Relaxed surfaces of Li4Zn3S5 (R3m)

Miller indices refer to the conventional cell with roughly a = 3.9 Å, c = 46.2 Å. A slab's termination, or an adsorbate's site, needn't be the most stable one. Unless it was free, the lattice is the bulk crystal's, which may come from another functional.

A (0001) slab (8 Li, 10 S and 6 Zn atoms), relaxed in r2SCAN with the first 12 atoms held:
24
Lattice="3.8629 0 0 0 6.6907 0 0 0 29.8373" pbc="T T F"
S 1.931 1.115 12.087
S 0 4.46 12.087
Zn 0 0 12.85
Zn 1.931 3.345 12.85
Li 1.931 1.115 14.633
Li 0 4.46 14.633
S 0 0 15.207
S 1.931 3.345 15.207
Li 0 2.23 16.495
Li 1.931 5.576 16.495
S 1.931 1.115 18.368
S 0 4.46 18.368
Li 0 0.011 7.964
S 0 2.204 8.897
S 1.931 5.611 8.914
Zn 0 4.383 9.736
Zn 1.931 1.198 9.784
Zn 0 6.687 19.247
Zn 1.931 3.348 19.255
Li 1.931 1.028 20.918
Li 0 4.556 21.24
S 0 0.054 21.52
S 1.931 3.294 21.563
Li 0 2.178 22.369

A (11-20) slab (24 Li, 30 S and 18 Zn atoms), relaxed in r2SCAN:
72
Lattice="6.6907 0 0 2.2302 15.7773 0 0 0 23.7172" pbc="T T F"
Li 4.551 7.578 6.674
Li 4.412 13.753 6.707
S 4.52 5.019 6.889
S 6.862 8.006 6.88
S 6.745 14.314 6.858
S 4.425 11.202 7.008
S 2.242 1.757 7.145
Zn 6.556 5.85 7.428
Li 2.089 9.547 7.408
Zn 6.414 12.19 7.41
Li 6.422 0.085 7.462
Zn 4.12 2.861 7.541
Li 5.599 9.418 8.583
Li 5.472 15.703 8.552
Zn 3.465 5.778 8.841
S 3.467 8.105 8.78
S 3.358 14.401 8.804
Zn 3.392 12.073 8.881
Li 7.812 13.812 8.938
S 5.617 1.877 8.98
Zn 1.189 2.57 8.989
S 1.233 4.981 9.041
Li 1.213 7.559 8.962
S 7.814 11.235 8.995
S 4.544 5.023 10.829
Li 4.536 7.63 10.799
Li 4.428 13.881 10.824
Zn 4.467 2.623 10.92
S 6.792 8.125 10.912
S 4.44 11.28 10.883
S 6.69 14.427 10.878
S 2.266 1.842 10.956
Zn 6.781 5.785 10.968
Li 2.279 9.463 10.97
Zn 6.665 12.109 10.95
Li 8.85 15.76 11.012
Zn 3.436 5.785 12.749
Li 5.624 9.463 12.747
Li 5.504 15.76 12.705
S 5.611 1.842 12.761
Zn 1.122 2.623 12.798
S 3.447 8.125 12.805
S 7.786 11.28 12.834
Zn 3.32 12.109 12.767
S 3.345 14.427 12.84
S 1.198 5.023 12.888
Li 1.191 7.63 12.918
Li 7.773 13.881 12.893
S 2.272 1.877 14.738
Zn 4.534 2.57 14.728
S 4.578 4.981 14.676
S 4.469 11.235 14.722
Li 4.558 7.559 14.755
Zn 6.738 12.073 14.836
Li 4.466 13.812 14.78
Zn 6.81 5.778 14.876
S 6.812 8.105 14.937
S 6.703 14.401 14.913
Li 2.254 9.418 15.134
Li 8.817 15.703 15.165
Zn 0.774 2.861 16.177
Li 3.076 0.085 16.255
Zn 3.211 5.85 16.289
Li 5.435 9.547 16.309
Zn 3.068 12.19 16.307
S 5.587 1.757 16.572
S 7.771 11.202 16.709
S 1.174 5.019 16.828
S 3.517 8.006 16.837
S 3.4 14.314 16.859
Li 1.206 7.578 17.044
Li 7.757 13.753 17.01

A (0001) slab (4 Li, 5 S and 3 Zn atoms), relaxed in r2SCAN with the first 4 atoms held:
12
Lattice="3.8629 0 0 -1.9314 3.3454 0 0 0 27.9252" pbc="T T F"
Li 0 2.23 12.721
S 1.931 1.115 13.295
Li 0 0 14.583
S 0 2.23 16.455
S 0 0 7.06
Zn 0 2.23 7.547
S 0 2.23 10.201
Zn 1.931 1.115 10.818
Zn 1.931 1.115 17.148
Li 0 2.23 18.877
S 1.931 1.115 19.661
Li 0 0 20.598

A (1 0 -1 10) slab (16 Li, 20 S and 12 Zn atoms), relaxed in r2SCAN with the first 19 atoms held:
48
Lattice="3.8629 0 0 0 19.3202 0 0 0 25.0901" pbc="T T F"
Li 1.931 9.628 10.492
Li 0 19.055 10.656
Zn 1.931 13.084 10.78
S 1.931 0.847 11.236
S 1.931 4.715 11.233
Li 0 2.542 11.403
Zn 0 6.034 11.666
S 0 16.976 12.126
Li 0 8.727 12.494
Zn 1.931 18.242 12.596
S 1.931 9.873 13.049
S 1.931 13.764 13.03
Li 0 11.559 13.223
Li 1.931 1.665 13.388
Zn 0 15.015 13.512
S 0 2.778 13.968
S 0 6.646 13.965
Li 1.931 4.473 14.135
Zn 1.931 7.965 14.398
Li 0 4.618 7.04
S 1.931 5.873 7.497
Li 0 7.551 7.757
S 1.931 9.901 7.793
Li 1.931 16.953 7.898
Zn 0 10.728 8.543
S 0 18.131 8.469
S 0 2.709 8.596
Li 1.931 0.611 8.673
Zn 1.931 3.973 8.922
S 1.931 14.968 9.403
Li 1.931 6.726 9.682
Zn 0 16.181 9.801
S 0 7.913 10.341
S 0 11.806 10.588
S 1.931 18.956 14.934
Li 1.931 10.779 15.149
Zn 0 0.929 15.422
Li 1.931 13.394 15.575
Zn 1.931 16.81 15.62
S 0 15.628 15.823
S 0 11.864 15.937
Li 0 3.692 16.099
Li 0 6.32 16.572
S 1.931 8.55 16.75
Zn 0 9.795 16.728
S 1.931 4.811 16.814
S 0 1.53 17.689
Zn 1.931 2.733 17.655

A (10-17) slab (32 Li, 40 S and 24 Zn atoms), relaxed in r2SCAN with the first 38 atoms held:
96
Lattice="7.7258 0 0 -1.9314 17.6026 0 0 0 26.0538" pbc="T T F"
Li 0 13.393 11.045
Li 3.863 13.393 11.045
S 0 7.287 11.578
S 3.863 7.287 11.578
S 1.931 14.44 11.772
S 5.794 14.44 11.772
S 1.931 3.997 11.962
S 5.794 3.997 11.962
Li 1.931 8.936 12.006
Li 5.794 8.936 12.006
S 0 11.109 12.175
S 3.863 11.109 12.175
Li 0 16.078 12.206
Li 3.863 16.078 12.206
S 0 0.683 12.357
S 3.863 0.683 12.357
Zn 0 5.175 12.623
Zn 3.863 5.175 12.623
Zn 1.931 12.345 12.808
Zn 5.794 12.345 12.808
Zn 1.931 1.844 13.027
Zn 5.794 1.844 13.027
Li 0 7.762 13.831
Li 3.863 7.762 13.831
Li 1.931 14.877 14.044
Li 5.794 14.877 14.044
S 1.931 8.771 14.576
S 5.794 8.771 14.576
S 0 15.923 14.77
S 3.863 15.923 14.77
S 0 5.48 14.96
S 3.863 5.48 14.96
Li 0 10.42 15.005
Li 3.863 10.42 15.005
S 1.931 12.593 15.174
S 5.794 12.593 15.174
Li 1.931 17.561 15.204
Li 5.794 17.561 15.204
Li 3.828 4.728 7.708
Li 0.028 4.809 7.689
Li 1.924 11.719 8.048
Li 5.814 11.698 8.034
S 1.948 5.867 8.445
S 5.771 5.708 8.455
Zn 1.839 1.273 8.645
S 3.874 12.838 8.698
S 0.003 12.896 8.707
S 0.038 2.615 8.756
S 3.783 2.507 8.858
Li 3.852 7.649 9.054
Li 0.053 7.745 9.087
S 1.926 9.586 9.229
S 5.809 9.564 9.217
Li 5.729 14.392 9.204
Li 2.053 14.469 9.227
S 3.82 16.636 9.382
S -0.002 16.794 9.36
Zn 5.79 3.714 9.618
Zn 1.898 3.875 9.624
Zn -0.001 10.802 9.811
Zn 3.874 10.76 9.811
Zn 4.036 0.294 10.106
Zn 7.58 0.003 10.191
Li 5.798 6.328 10.708
Li 1.933 6.369 10.731
S 1.931 2.081 15.335
S 5.798 2.086 15.313
Zn 5.794 6.648 15.575
Zn 1.931 6.645 15.658
Zn 0.001 13.844 15.811
Zn 3.863 13.842 15.804
Zn 0.003 3.263 16.031
Zn 3.862 3.26 16.028
Li 1.931 9.344 16.807
Li 5.794 9.387 16.796
Li 0 16.876 16.922
Li 3.863 16.732 16.975
S -0.008 10.289 17.723
S 3.87 10.292 17.724
Li 1.932 11.885 17.794
Li 5.795 11.904 17.82
S 1.932 6.873 18.009
S 5.793 6.929 18.001
S 1.933 17.464 17.974
S 5.793 17.466 17.974
Li 5.795 1.705 18.184
Zn 0.056 8.097 18.174
Zn 3.806 8.099 18.175
S -0.001 13.976 18.188
S 3.864 14.018 18.175
Li 1.928 1.836 18.279
S -0.013 3.49 18.298
S 3.881 3.481 18.296
Zn 5.794 4.564 18.327
Zn 1.909 15.286 18.298
Zn 5.817 15.288 18.298
